Relaxed surfaces of Zr2Be2I (P-6m2)

Miller indices refer to the conventional cell with roughly a = 3.7 Å, c = 7.7 Å. A slab's termination, or an adsorbate's site, needn't be the most stable one. Unless it was free, the lattice is the bulk crystal's, which may come from another functional.

A (0001) slab (8 Be, 4 I and 8 Zr atoms), relaxed in r2SCAN:
20
Lattice="3.6841 0 0 0 6.381 0 0 0 30.4104" pbc="T T F"
I 1.842 5.315 7.526
Zr 0 6.276 9.708
Zr 1.842 3.297 9.791
Be 0 2.11 11.271
Be 1.842 1.059 11.369
Be 0 4.258 11.386
Be 1.842 5.338 11.386
Zr 1.842 3.191 12.986
Zr 0 6.378 13.023
I 0 2.126 15.2
I 1.842 5.317 15.211
Zr 0 0.001 17.424
Zr 1.842 3.188 17.387
Be 1.842 1.067 19.024
Be 0 2.147 19.024
Be 0 4.25 19.041
Be 1.842 5.3 19.139
Zr 0 0.106 20.62
Zr 1.842 3.086 20.702
I 0 2.125 22.884

A (11-22) slab (14 Be, 7 I and 14 Zr atoms), relaxed in r2SCAN:
35
Lattice="6.381 0 0 0 8.5406 0 0 0 26.3905" pbc="T T F"
I 5.304 2.815 7.849
Zr 6.32 5.612 7.767
Be 2.132 6.856 8.29
Be 4.262 6.983 8.322
Zr 6.334 8.298 9.01
Zr 3.256 4.681 9.305
I 2.142 1.922 9.691
Be 1.064 6.163 9.985
Be 5.323 6.165 9.992
Zr 0.025 3.865 10.745
Zr 3.211 7.614 10.676
I 5.327 1.11 11.489
Be 2.127 5.367 11.599
Be 4.249 5.37 11.61
Zr 0.002 6.879 12.295
Zr 3.163 3.073 12.428
I 2.136 0.297 13.195
Be 1.034 4.568 13.195
Be 5.331 4.568 13.195
Zr 3.163 6.062 13.963
Zr 0.002 2.257 14.095
Be 2.127 3.768 14.792
Be 4.249 3.766 14.78
I 5.327 8.026 14.901
Zr 0.025 5.27 15.646
Zr 3.211 1.521 15.715
Be 1.064 2.972 16.406
Be 5.323 2.971 16.398
I 2.142 7.213 16.7
Zr 3.256 4.455 17.085
Zr 6.334 0.838 17.381
Be 4.262 2.153 18.068
Be 2.132 2.28 18.1
I 5.304 6.32 18.542
Zr 6.32 3.524 18.624

A (10-11) slab (10 Be, 5 I and 10 Zr atoms), relaxed in r2SCAN with the first 10 atoms held:
25
Lattice="3.6841 0 0 1.842 8.3396 0 0 0 28.7563" pbc="T T F"
Zr 1.842 7.419 12.06
Be 3.684 5.492 12.413
Be 1.842 5.085 13.396
Zr 3.684 3.158 13.749
I 1.842 0.711 13.887
Zr 3.684 6.198 15.008
Be 1.842 4.271 15.361
Be 3.684 3.864 16.343
Zr 1.842 1.937 16.696
I 1.842 7.83 16.835
Be 1.842 7.485 7.599
I 1.842 3.203 7.753
Zr 3.684 5.524 8.071
Zr 1.842 0.232 9.201
Be 1.842 6.709 9.51
Be 3.684 6.298 10.506
Zr 1.842 4.369 10.735
I 3.684 1.932 10.892
Zr 1.842 5.018 18.01
Be 3.684 3.081 18.257
Be 1.842 2.658 19.209
Zr 3.684 0.831 19.523
I 3.684 6.699 20.091
Zr 3.684 3.75 20.723
Be 1.842 2.019 21.22

A (21-33) slab (20 Be, 10 I and 20 Zr atoms), relaxed in r2SCAN with the first 20 atoms held:
50
Lattice="8.5406 0 0 -0.7946 9.7146 0 0 0 26.2226" pbc="T T F"
Be 5.362 3.233 11.11
Zr 6.847 7.545 11.082
I 1.092 2.185 11.292
Be 4.568 8.756 11.838
Zr 3.083 4.443 11.866
Zr 6.847 1.259 12.173
Be 4.568 6.661 12.202
I 0.297 5.613 12.384
Be 4.568 2.469 12.929
Zr 2.289 7.871 12.958
Be 4.568 0.374 13.293
Zr 6.052 4.686 13.265
I -0.497 9.04 13.475
Zr 2.289 1.584 14.049
Be 3.773 5.897 14.021
Be 3.773 3.801 14.385
Zr 5.258 8.114 14.356
I 8.043 2.754 14.567
Zr 1.494 5.012 15.141
Be 2.979 9.325 15.113
Zr 5.623 0.572 7.684
I 2.797 1.559 7.654
Be 6.943 2.725 7.941
Be 6.083 8.201 8.578
Zr 4.611 3.771 8.794
Zr 8.295 0.779 8.938
I 1.954 5.089 8.875
Be 6.128 6.052 8.959
Be 6.149 1.906 9.738
Zr 3.878 7.276 9.769
Zr 7.575 4.073 10.108
I 1.119 8.464 10.06
Be 5.354 9.536 10.069
Zr 3.859 0.991 10.69
Be 5.372 5.322 10.755
Be 2.997 7.228 15.458
Zr 5.277 1.828 15.571
I 7.226 6.177 15.799
Be 2.97 3.034 16.139
Zr 0.81 8.478 16.144
Be 2.966 0.962 16.479
Zr 4.477 5.153 16.484
I 6.453 9.566 17.075
Zr 0.825 2.182 17.258
Be 2.329 6.459 17.304
Zr 3.587 8.763 17.46
Be 2.158 4.353 17.621
I 6.306 3.387 18.228
Be 2.246 0.197 18.335
Zr 3.489 2.389 18.534

A (10-10) slab (10 Be, 5 I and 10 Zr atoms), relaxed in r2SCAN with the first 12 atoms held:
25
Lattice="3.6841 0 0 0 7.7052 0 0 0 29.8889" pbc="T T F"
Zr 0 1.645 11.754
Zr 0 6.06 11.754
Be 1.842 0 12.817
I 1.842 3.853 12.817
Be 0 0 13.881
Zr 1.842 1.645 14.944
Zr 1.842 6.06 14.944
Be 0 0 16.008
I 0 3.853 16.008
Be 1.842 0 17.071
Zr 0 1.645 18.135
Zr 0 6.06 18.135
Be 0 0 7.583
Zr 1.842 1.557 8.722
Zr 1.842 6.148 8.722
I 0 3.853 9.397
Be 0 0 9.7
Be 1.842 0 10.762
Be 1.842 0 19.189
I 1.842 3.853 19.193
Be 0 0 20.217
Zr 1.842 1.674 21.221
Zr 1.842 6.031 21.221
Be 0 0 22.251
I 0 3.853 22.615

A (11-23) slab (14 Be, 7 I and 14 Zr atoms), relaxed in r2SCAN with the first 12 atoms held:
35
Lattice="6.381 0 0 3.1905 9.4819 0 0 0 25.899" pbc="T T F"
Be 2.127 4.114 11.453
Be 4.254 4.114 11.453
Zr 3.19 1.704 11.991
I 5.317 8.318 12.201
Zr 6.381 5.451 12.412
Be 1.063 3.041 12.949
Be 5.317 3.041 12.949
Zr 6.381 0.63 13.487
I 8.508 7.245 13.698
Zr 3.19 4.378 13.908
Be 2.127 1.967 14.446
Be 4.254 1.967 14.446
I 5.296 2.422 7.345
Zr 6.305 5.119 7.737
Be 2.14 6.202 8.518
Be 4.26 6.335 8.585
I 2.146 1.062 9.018
Zr 3.257 3.852 9.081
Zr 6.347 7.496 9.526
Be 5.319 5.203 10.033
Be 7.444 5.184 10.018
Zr 6.416 2.791 10.374
I 8.527 9.467 10.638
Zr 3.196 6.494 11.008
Zr 6.387 9.084 14.935
I 5.311 6.085 15.337
Zr 6.448 3.306 15.433
Be 1.064 0.907 15.879
Be 5.312 0.96 15.904
Zr 3.121 8.138 16.46
Zr 3.169 2.207 16.786
I 2.092 4.96 17.16
Be 7.433 9.302 17.403
Be 5.297 9.374 17.431
Zr 6.342 1.019 18.162
